Relaxed structures from a DFT study of Ni(Me-amd) adsorbed on Al/Ni-terminated NiAl(110)

They can include metastable forms and reference structures, such as a clean host or a free molecule. Learned potentials proposed many of the starting structures, and made any amorphous part.

A slab (Al32C4H9N2Ni33), relaxed in rev-vdW-DF2 with the first 32 atoms held:
80
Lattice="9.9787 0 0 -3.3262 9.408 0 0 0 25" pbc="T T F"
Ni 0 0 6
Al 2.495 0 6
Ni 4.989 0 6
Al 7.484 0 6
Al -0.832 2.352 6
Ni 1.663 2.352 6
Al 4.158 2.352 6
Ni 6.652 2.352 6
Ni -1.663 4.704 6
Al 0.832 4.704 6
Ni 3.326 4.704 6
Al 5.821 4.704 6
Al -2.495 7.056 6
Ni 0 7.056 6
Al 2.495 7.056 6
Ni 4.989 7.056 6
Al 0.832 1.176 8.037
Ni 3.326 1.176 8.037
Al 5.821 1.176 8.037
Ni 8.316 1.176 8.037
Ni 0 3.528 8.037
Al 2.495 3.528 8.037
Ni 4.989 3.528 8.037
Al 7.484 3.528 8.037
Al -0.832 5.88 8.037
Ni 1.663 5.88 8.037
Al 4.158 5.88 8.037
Ni 6.653 5.88 8.037
Ni -1.663 8.232 8.037
Al 0.832 8.232 8.037
Ni 3.326 8.232 8.037
Al 5.821 8.232 8.037
Ni 0.032 0.009 10.017
Al 7.52 0.039 9.992
Ni 1.663 2.342 10.024
Al -0.834 2.359 10.039
Al 0.811 4.688 10.036
Ni 3.309 4.707 10.035
Ni 8.289 4.704 10.025
Ni -0.006 7.049 10.043
Ni 4.967 7.049 10.047
Al -0.814 9.404 10.047
Ni 5.018 0.014 10.09
Al 4.159 2.349 10.062
Ni 6.632 2.355 10.052
Al 5.798 4.707 10.052
Al 2.481 7.056 10.124
Al 7.47 7.052 10.057
Ni 3.473 8.456 11.924
Ni 3.34 1.173 11.972
Ni 8.318 1.217 11.966
Ni -0.03 3.506 11.978
Ni 4.973 3.515 11.981
Ni 1.547 5.735 12.033
Ni 6.596 5.877 11.982
Ni -1.669 8.237 11.969
Al 7.46 3.531 12.147
Al 5.855 8.253 12.147
Al 0.834 1.176 12.166
Al 2.485 3.492 12.163
Al -0.895 5.866 12.169
Al 4.084 5.909 12.176
Al 0.796 8.211 12.151
Al 5.796 1.142 12.655
Ni 2.45 7.32 13.589
H 5.036 3.094 14.385
N 5.761 1.14 14.612
C 5.495 2.471 15.172
N 2.748 8.28 15.154
C 6.046 0.16 15.493
H 6.413 2.993 15.496
H 2.969 6.27 15.703
H 4.785 2.433 16.014
C 3.081 7.268 16.161
H 4.126 7.346 16.509
C 6.329 0.54 16.93
H 6.814 1.521 16.992
H 2.405 7.302 17.032
H 3.654 9.216 17.417
H 5.394 0.595 17.512

A slab (Al32C4H9N2Ni33), relaxed in rev-vdW-DF2 with the first 32 atoms held:
80
Lattice="9.9787 0 0 -3.3262 9.408 0 0 0 25" pbc="T T F"
Ni 0 0 6
Al 2.495 0 6
Ni 4.989 0 6
Al 7.484 0 6
Al -0.832 2.352 6
Ni 1.663 2.352 6
Al 4.158 2.352 6
Ni 6.652 2.352 6
Ni -1.663 4.704 6
Al 0.832 4.704 6
Ni 3.326 4.704 6
Al 5.821 4.704 6
Al -2.495 7.056 6
Ni 0 7.056 6
Al 2.495 7.056 6
Ni 4.989 7.056 6
Al 0.832 1.176 8.037
Ni 3.326 1.176 8.037
Al 5.821 1.176 8.037
Ni 8.316 1.176 8.037
Ni 0 3.528 8.037
Al 2.495 3.528 8.037
Ni 4.989 3.528 8.037
Al 7.484 3.528 8.037
Al -0.832 5.88 8.037
Ni 1.663 5.88 8.037
Al 4.158 5.88 8.037
Ni 6.653 5.88 8.037
Ni -1.663 8.232 8.037
Al 0.832 8.232 8.037
Ni 3.326 8.232 8.037
Al 5.821 8.232 8.037
Ni -0.002 0.024 10.005
Al 2.493 0.002 10.035
Al 7.486 0.001 10.043
Al 4.14 2.315 9.997
Ni 1.663 2.377 10.047
Ni 6.66 2.361 10.045
Al 9.136 2.364 10.041
Al 0.831 4.708 10.047
Ni 8.302 4.705 10.043
Al 2.503 7.046 10.038
Al -2.483 7.079 10.023
Ni 0.006 7.065 10.015
Ni 1.671 9.386 10.016
Ni 3.331 4.69 10.148
Al 5.821 4.706 10.139
Ni 4.981 7.025 10.077
Ni 4.868 3.323 11.926
Ni -0.01 3.537 11.947
Ni 1.653 5.901 11.939
Ni 3.304 1.158 11.958
Ni 8.311 1.195 11.962
Ni 6.762 6.062 12.002
Ni 3.329 8.217 11.954
Ni -1.64 8.265 11.969
Al 0.824 1.185 12.114
Al 5.828 8.291 12.111
Al 5.824 1.13 12.163
Al 7.473 3.543 12.22
Al -0.802 5.896 12.159
Al 0.839 8.236 12.162
Al 2.471 3.546 12.437
Al 4.134 5.876 12.358
Ni 5.814 4.622 13.59
N 2.597 3.795 14.411
N 4.196 5.528 14.412
H 0.95 2.511 14.53
H 5.063 7.439 14.538
C 3.391 4.625 15.069
C 1.737 2.901 15.192
C 4.624 6.697 15.216
H 2.297 2.04 15.594
H 3.763 7.174 15.713
H 1.232 3.427 16.016
H 5.39 6.447 15.967
C 3.411 4.606 16.578
H 3.302 3.582 16.955
H 4.343 5.02 16.972
H 2.578 5.201 16.988

A slab (Al32C4H9N2Ni33), relaxed in rev-vdW-DF2 with the first 32 atoms held:
80
Lattice="9.9787 0 0 -3.3262 9.408 0 0 0 25" pbc="T T F"
Ni 0 0 6
Al 2.495 0 6
Ni 4.989 0 6
Al 7.484 0 6
Al -0.832 2.352 6
Ni 1.663 2.352 6
Al 4.158 2.352 6
Ni 6.652 2.352 6
Ni -1.663 4.704 6
Al 0.832 4.704 6
Ni 3.326 4.704 6
Al 5.821 4.704 6
Al -2.495 7.056 6
Ni 0 7.056 6
Al 2.495 7.056 6
Ni 4.989 7.056 6
Al 0.832 1.176 8.037
Ni 3.326 1.176 8.037
Al 5.821 1.176 8.037
Ni 8.316 1.176 8.037
Ni 0 3.528 8.037
Al 2.495 3.528 8.037
Ni 4.989 3.528 8.037
Al 7.484 3.528 8.037
Al -0.832 5.88 8.037
Ni 1.663 5.88 8.037
Al 4.158 5.88 8.037
Ni 6.653 5.88 8.037
Ni -1.663 8.232 8.037
Al 0.832 8.232 8.037
Ni 3.326 8.232 8.037
Al 5.821 8.232 8.037
Al 7.474 0.016 10.047
Ni 1.672 2.338 10.035
Ni 3.326 4.681 10.048
Al 5.845 4.75 9.993
Ni 0.009 7.031 10.025
Al -2.487 7.056 10.04
Ni 4.987 7.089 10.018
Al -0.84 9.384 10.037
Ni 1.659 9.401 10.044
Ni 6.643 9.405 10.023
Al 4.162 2.34 10.124
Ni 6.656 2.384 10.089
Al 9.144 2.352 10.061
Ni -1.654 4.686 10.052
Al 0.842 4.684 10.052
Al 2.495 7.041 10.057
Ni 5.153 3.741 11.927
Ni 3.229 1.02 12.033
Ni 8.308 1.189 11.972
Ni -0.007 3.51 11.981
Ni 1.678 5.825 11.981
Ni 6.689 5.894 11.967
Ni -1.674 8.198 11.979
Ni 3.333 8.228 11.968
Al -0.821 5.86 12.145
Al 4.166 5.918 12.149
Al 5.815 1.135 12.152
Al 0.801 1.157 12.162
Al 2.546 3.469 12.178
Al 0.839 8.168 12.168
Al 5.82 8.235 12.165
Al 7.461 3.492 12.661
Ni 4.424 2.397 13.59
H -0.421 3.472 14.373
N 7.476 3.445 14.619
N 5.242 2.946 15.166
C -1.16 3.66 15.171
C 6.466 3.348 15.506
H -1 4.698 15.516
H 3.289 2.429 15.719
H -0.933 2.965 15.996
C 4.19 2.866 16.183
H 3.901 3.858 16.574
H 4.468 2.211 17.026
C 6.743 3.695 16.953
H 7.473 4.508 17.031
H 7.158 2.826 17.49
H 5.832 4.003 17.475

A slab (Al32C4H9N2Ni33), relaxed in rev-vdW-DF2 with the first 32 atoms held:
80
Lattice="9.9787 0 0 -3.3262 9.408 0 0 0 25" pbc="T T F"
Ni 0 0 6
Al 2.495 0 6
Ni 4.989 0 6
Al 7.484 0 6
Al -0.832 2.352 6
Ni 1.663 2.352 6
Al 4.158 2.352 6
Ni 6.652 2.352 6
Ni -1.663 4.704 6
Al 0.832 4.704 6
Ni 3.326 4.704 6
Al 5.821 4.704 6
Al -2.495 7.056 6
Ni 0 7.056 6
Al 2.495 7.056 6
Ni 4.989 7.056 6
Al 0.832 1.176 8.037
Ni 3.326 1.176 8.037
Al 5.821 1.176 8.037
Ni 8.316 1.176 8.037
Ni 0 3.528 8.037
Al 2.495 3.528 8.037
Ni 4.989 3.528 8.037
Al 7.484 3.528 8.037
Al -0.832 5.88 8.037
Ni 1.663 5.88 8.037
Al 4.158 5.88 8.037
Ni 6.653 5.88 8.037
Ni -1.663 8.232 8.037
Al 0.832 8.232 8.037
Ni 3.326 8.232 8.037
Al 5.821 8.232 8.037
Ni -0.005 0.023 10.026
Al 2.494 0.002 10.033
Al 4.138 2.328 10.02
Ni 1.641 2.351 10.028
Ni 6.645 2.359 10.048
Ni 8.306 4.709 10.049
Al -2.478 7.084 10.017
Ni 0.022 7.06 10.024
Ni 4.995 7.051 10.048
Ni 1.666 9.387 10.024
Al 7.484 0.001 10.064
Al 9.13 2.365 10.054
Al 0.832 4.704 10.065
Ni 3.334 4.7 10.052
Al 5.819 4.705 10.141
Al 2.511 7.044 10.053
Ni 3.299 1.136 11.965
Ni 8.304 1.212 11.987
Ni 4.863 3.346 12.014
Ni -0.036 3.528 11.989
Ni 1.701 5.88 11.986
Ni 6.777 6.068 12.009
Ni 3.337 8.198 11.984
Ni -1.636 8.274 11.963
Al 5.822 1.123 12.15
Al 0.819 1.187 12.178
Al 2.451 3.512 12.17
Al 7.424 3.571 12.2
Al 4.221 5.839 12.211
Al -0.784 5.897 12.152
Al 0.845 8.222 12.176
Al 5.819 8.284 12.163
Ni 5.833 4.708 13.71
H -2.401 7.368 15.017
H 4.328 1.947 15.083
N 5.454 3.677 15.329
N 6.569 5.571 15.308
H 6.041 1.623 15.446
H -1.32 6.015 15.421
C 7.663 6.458 15.627
C 5.19 2.298 15.668
C 6.374 4.417 15.958
H 4.94 2.186 16.738
H -2.338 6.757 16.691
H 8.127 3.583 16.853
C 7.151 3.99 17.167
H 6.625 3.211 17.731
H 7.348 4.843 17.829

A slab (Al32C4H9N2Ni33), relaxed in rev-vdW-DF2 with the first 32 atoms held:
80
Lattice="9.9787 0 0 -3.3262 9.408 0 0 0 25" pbc="T T F"
Ni 0 0 6
Al 2.495 0 6
Ni 4.989 0 6
Al 7.484 0 6
Al -0.832 2.352 6
Ni 1.663 2.352 6
Al 4.158 2.352 6
Ni 6.652 2.352 6
Ni -1.663 4.704 6
Al 0.832 4.704 6
Ni 3.326 4.704 6
Al 5.821 4.704 6
Al -2.495 7.056 6
Ni 0 7.056 6
Al 2.495 7.056 6
Ni 4.989 7.056 6
Al 0.832 1.176 8.037
Ni 3.326 1.176 8.037
Al 5.821 1.176 8.037
Ni 8.316 1.176 8.037
Ni 0 3.528 8.037
Al 2.495 3.528 8.037
Ni 4.989 3.528 8.037
Al 7.484 3.528 8.037
Al -0.832 5.88 8.037
Ni 1.663 5.88 8.037
Al 4.158 5.88 8.037
Ni 6.653 5.88 8.037
Ni -1.663 8.232 8.037
Al 0.832 8.232 8.037
Ni 3.326 8.232 8.037
Al 5.821 8.232 8.037
Ni 4.989 0.018 10.012
Al 7.486 0.003 10.039
Al 9.137 2.33 10.022
Ni 6.652 2.356 10.019
Al 5.811 4.705 10.041
Ni 8.31 4.692 10.033
Al 2.509 7.07 10.034
Ni 5.007 7.065 10.015
Ni -3.316 9.396 10.024
Al -0.83 9.406 10.039
Ni 1.664 2.371 10.074
Al 4.149 2.363 10.053
Al 0.831 4.695 10.137
Ni 3.296 4.683 10.094
Al -2.486 7.048 10.053
Ni 0.004 7.04 10.051
Ni 3.317 1.189 11.952
Ni 8.301 1.156 11.97
Ni -0.095 3.377 12.004
Ni 4.97 3.54 11.964
Ni 6.639 5.866 11.965
Ni 1.786 5.99 12
Ni -1.646 8.236 11.968
Ni 3.352 8.27 11.971
Al 5.816 1.187 12.138
Al -0.863 5.88 12.144
Al 4.195 5.909 12.139
Al 0.846 8.263 12.129
Al 0.833 1.139 12.16
Al 7.455 3.519 12.173
Al 5.836 8.227 12.161
Al 2.491 3.519 12.651
Ni 0.61 4.842 13.663
H 3.447 1.413 14.461
N 2.89 3.425 14.584
C 3.626 2.279 15.12
H 4.72 2.438 15.146
N 1.684 5.31 15.125
C 2.672 4.473 15.411
H 0.622 7.065 15.504
H 2.383 7.251 15.66
C 1.537 6.566 15.848
H 3.275 2.01 16.13
H 4.432 4.074 16.611
C 3.544 4.713 16.616
H 3.874 5.762 16.629
H 1.447 6.407 16.937
H 2.99 4.535 17.552
